Relaxed surfaces of Sc4B12Hf4Hg3Pb (P3m1)

Miller indices refer to the conventional cell with roughly a = 3.2 Å, c = 36.2 Å. A slab's termination, or an adsorbate's site, needn't be the most stable one. Unless it was free, the lattice is the bulk crystal's, which may come from another functional.

A (01-11) slab (48 B, 16 Hf, 12 Hg, 4 Pb and 16 Sc atoms), relaxed in r2SCAN with the first 38 atoms held:
96
Lattice="3.1772 0 0 -1.5886 36.2163 0 0 0 25.9588" pbc="T T F"
B 0 8.823 11.009
B 1.589 20.653 11.027
Hg 0 31.455 11.124
B 0 5.36 11.273
B 1.589 17.194 11.291
Pb 0 28.478 11.351
B 0 1.901 11.536
Hg 1.589 13.039 11.608
B 0 24.178 11.679
Hg 1.589 34.07 11.845
B 1.589 8.883 11.924
B 0 20.718 11.942
B 1.589 5.424 12.188
B 0 17.254 12.206
B 1.589 1.957 12.452
Sc 1.589 25.916 12.466
Sc 0 10.644 12.71
Hf 1.589 22.509 12.726
Hf 0 7.211 12.972
Hf 1.589 19.076 12.987
Hf 0 3.778 13.233
Sc 1.589 15.643 13.249
Sc 0 0.378 13.492
B 0 24.328 13.507
B 1.589 9.032 13.753
B 0 20.862 13.771
Hg 1.589 31.664 13.868
B 1.589 5.569 14.016
B 0 17.403 14.035
Pb 1.589 28.687 14.095
B 1.589 2.11 14.28
Hg 0 13.248 14.351
B 1.589 24.387 14.422
Hg 0 34.279 14.588
B 0 9.092 14.668
B 1.589 20.927 14.686
B 0 5.633 14.931
B 1.589 17.464 14.95
Hf 1.589 18.733 7.64
Sc 1.589 15.396 7.741
Sc 0 0.169 7.944
Hf 0 3.446 7.886
Hg 1.589 31.378 8.335
B 0 20.302 8.392
B 0 23.936 8.404
Pb 1.589 28.381 8.404
Hg 0 33.947 8.528
B 1.589 5.018 8.641
B 0 17.045 8.599
B 1.589 8.647 8.653
Hg 0 12.952 8.738
B 1.589 1.759 8.837
B 1.589 23.968 8.89
B 0 8.668 9.14
B 1.589 20.485 9.198
B 0 5.198 9.442
B 1.589 17.104 9.481
B 0 1.814 9.723
Sc 0 25.832 9.702
Sc 1.589 10.552 9.945
Hf 0 22.26 9.998
Hf 1.589 6.961 10.24
Hf 0 18.854 10.317
Sc 0 15.438 10.46
Hf 1.589 3.552 10.562
Sc 1.589 0.151 10.669
B 1.589 24.15 10.764
B 0 2.145 15.197
Sc 0 26.13 15.278
Hf 0 22.731 15.397
Sc 1.589 10.849 15.499
Hf 1.589 7.433 15.642
Hf 0 19.326 15.717
Hf 1.589 4.027 15.962
Sc 0 15.733 16.013
B 1.589 24.466 16.236
Sc 1.589 0.472 16.261
B 0 9.182 16.477
B 1.589 21.085 16.516
B 0 5.802 16.761
B 1.589 17.618 16.819
Hg 0 31.741 17.035
B 0 2.327 17.073
B 0 24.524 17.118
Hg 1.589 13.335 17.222
B 0 17.638 17.304
B 0 21.266 17.317
Pb 0 28.729 17.34
B 1.589 9.242 17.36
Hg 1.589 34.385 17.444
B 1.589 2.354 17.562
B 1.589 5.986 17.566
Sc 1.589 26.118 18.026
Hf 1.589 22.833 18.072
Sc 0 10.891 18.217
Hf 0 7.554 18.318

A (01-14) slab (48 B, 16 Hf, 12 Hg, 4 Pb and 16 Sc atoms), relaxed in r2SCAN with the first 53 atoms held:
96
Lattice="3.1772 0 0 0 37.7517 0 0 0 29.0955" pbc="T T F"
B 1.589 6.746 11.753
B 1.589 19.102 11.822
Sc 1.589 12.217 12.003
Hf 1.589 24.602 12.064
Pb 1.589 30.93 12.053
Sc 0 1.566 12.373
B 0 26.547 12.43
B 0 7.008 12.632
B 0 19.36 12.702
B 1.589 3.428 12.764
Hf 1.589 8.923 13.007
Hg 1.589 15.116 13.037
Hf 1.589 21.309 13.067
B 1.589 26.804 13.31
B 0 10.871 13.372
B 0 23.223 13.443
B 0 3.682 13.645
Sc 0 28.673 13.699
Hg 0 34.587 13.814
Hg 1.589 37.297 13.948
Hf 1.589 5.63 14.011
Sc 1.589 18.015 14.071
B 1.589 11.129 14.252
B 1.589 23.486 14.322
B 0 7.548 14.385
B 0 19.904 14.454
Sc 0 13.019 14.635
Hf 0 25.404 14.696
Pb 0 31.732 14.685
Sc 1.589 2.368 15.005
B 1.589 27.349 15.062
B 1.589 7.811 15.264
B 1.589 20.163 15.334
B 0 4.23 15.396
Hf 0 9.725 15.639
Hg 0 15.918 15.669
Hf 0 22.111 15.699
B 0 27.607 15.942
B 1.589 11.673 16.004
B 1.589 24.025 16.075
B 1.589 4.485 16.277
Sc 1.589 29.475 16.331
Hg 1.589 35.39 16.447
Hg 0 0.347 16.58
Hf 0 6.432 16.643
Sc 0 18.817 16.703
B 0 11.931 16.884
B 1.589 8.351 17.017
B 0 24.288 16.954
B 1.589 20.706 17.086
Sc 1.589 13.821 17.267
Hf 1.589 26.206 17.328
Pb 1.589 32.534 17.317
B 1.589 2.044 7.864
B 0 2.198 8.318
Sc 1.589 16.719 8.647
Hf 1.589 4.183 8.809
B 0 5.921 9.257
B 0 18.249 9.387
Sc 1.589 0.769 9.753
B 1.589 6.279 9.975
B 0 2.668 10.144
B 1.589 18.595 10.101
Hg 0 14.42 10.225
Hf 0 8.184 10.412
Hf 0 20.545 10.465
B 1.589 9.917 10.872
B 1.589 22.293 10.896
B 1.589 2.926 11.015
Hg 0 36.335 10.977
Hg 1.589 33.756 11.179
Hf 0 4.828 11.434
Sc 0 17.197 11.49
B 0 10.294 11.628
B 0 22.693 11.627
Sc 0 3.188 17.622
B 0 28.109 17.705
B 0 8.702 17.789
B 0 21.106 17.84
Hf 1.589 10.461 18.236
Hf 1.589 22.849 18.301
Hg 1.589 16.6 18.487
B 0 12.406 18.615
B 1.589 28.377 18.571
B 0 24.787 18.758
Sc 0 30.28 18.969
Hg 1.589 1.2 19.302
B 1.589 12.738 19.341
B 1.589 25.174 19.493
Hg 0 36.165 19.647
Hf 0 26.928 19.93
Sc 0 14.266 20.087
B 1.589 28.861 20.301
Pb 0 33.164 20.597
B 0 29.173 21.039
Sc 1.589 30.63 21.878

A (01-11) slab (48 B, 16 Hf, 12 Hg, 4 Pb and 16 Sc atoms), relaxed in r2SCAN with the first 40 atoms held:
96
Lattice="3.1772 0 0 -1.5886 36.2163 0 0 0 25.7287" pbc="T T F"
B 0 8.823 10.763
B 1.589 20.653 10.782
Hg 0 31.455 10.878
B 0 5.36 11.027
B 1.589 17.194 11.045
Pb 0 28.478 11.105
B 0 1.901 11.291
Hg 1.589 13.039 11.362
B 0 24.178 11.433
Hg 1.589 34.07 11.599
B 1.589 8.883 11.678
B 0 20.718 11.696
B 1.589 5.424 11.942
B 0 17.254 11.96
B 1.589 1.957 12.206
Sc 1.589 25.916 12.22
Sc 0 10.644 12.464
Hf 1.589 22.509 12.48
Hf 0 7.211 12.726
Hf 1.589 19.076 12.741
Hf 0 3.778 12.987
Sc 1.589 15.643 13.003
Sc 0 0.378 13.246
B 0 24.328 13.261
B 1.589 9.032 13.507
B 0 20.862 13.525
Hg 1.589 31.664 13.622
B 1.589 5.569 13.771
B 0 17.403 13.789
Pb 1.589 28.687 13.849
B 1.589 2.11 14.034
Hg 0 13.248 14.105
B 1.589 24.387 14.176
Hg 0 34.279 14.343
B 0 9.092 14.422
B 1.589 20.927 14.44
B 0 5.633 14.686
B 1.589 17.464 14.704
B 0 2.166 14.95
Sc 0 26.125 14.964
Sc 1.589 15.483 7.432
Hf 0 3.448 7.639
Sc 0 0.171 7.697
Pb 1.588 28.404 8.149
Hg 1.587 31.392 8.09
B -0.001 23.978 8.157
Hg 0 33.953 8.288
B 1.588 5.02 8.395
B 1.588 8.655 8.412
Hg 0 12.987 8.445
B 0 20.472 8.392
B 0 16.802 8.492
B 1.589 1.761 8.59
B 1.589 24.026 8.653
B 0 8.674 8.896
B 1.588 20.485 8.902
B 0 5.201 9.196
B 1.589 16.98 9.265
Sc 0 25.866 9.449
B 0 1.814 9.476
Sc 1.589 10.567 9.695
Hf 0 22.337 9.772
Hf 1.588 6.962 9.993
Hf 0 18.797 10.008
Hf 1.589 3.553 10.316
Sc 1.588 0.152 10.422
Sc 0 15.363 10.361
B 1.589 24.182 10.518
Hf 0 22.703 15.196
Sc 1.589 10.855 15.255
Hf 1.589 7.439 15.396
Hf 0 19.315 15.42
Hf 1.589 4.031 15.718
Sc 0 15.874 15.881
Sc 1.588 0.48 16.013
B 1.589 24.484 15.983
B 0 9.19 16.231
B 1.589 21.056 16.247
B 0 5.806 16.516
B 1.589 17.69 16.539
B 0 2.333 16.828
Hg 0 31.753 16.767
B 0 24.535 16.874
Hg 1.588 13.41 16.956
B 1.589 9.252 17.115
B 0 21.139 17.135
Pb 0.001 28.736 17.065
Hg 1.589 34.396 17.208
B 1.588 2.358 17.317
B 1.589 5.991 17.321
B 0 17.902 17.341
Hf 1.589 22.883 17.832
Sc 1.589 26.136 17.756
Sc 0 10.923 17.946
Hf 0 7.564 18.07
Hf 1.589 19.471 18.096
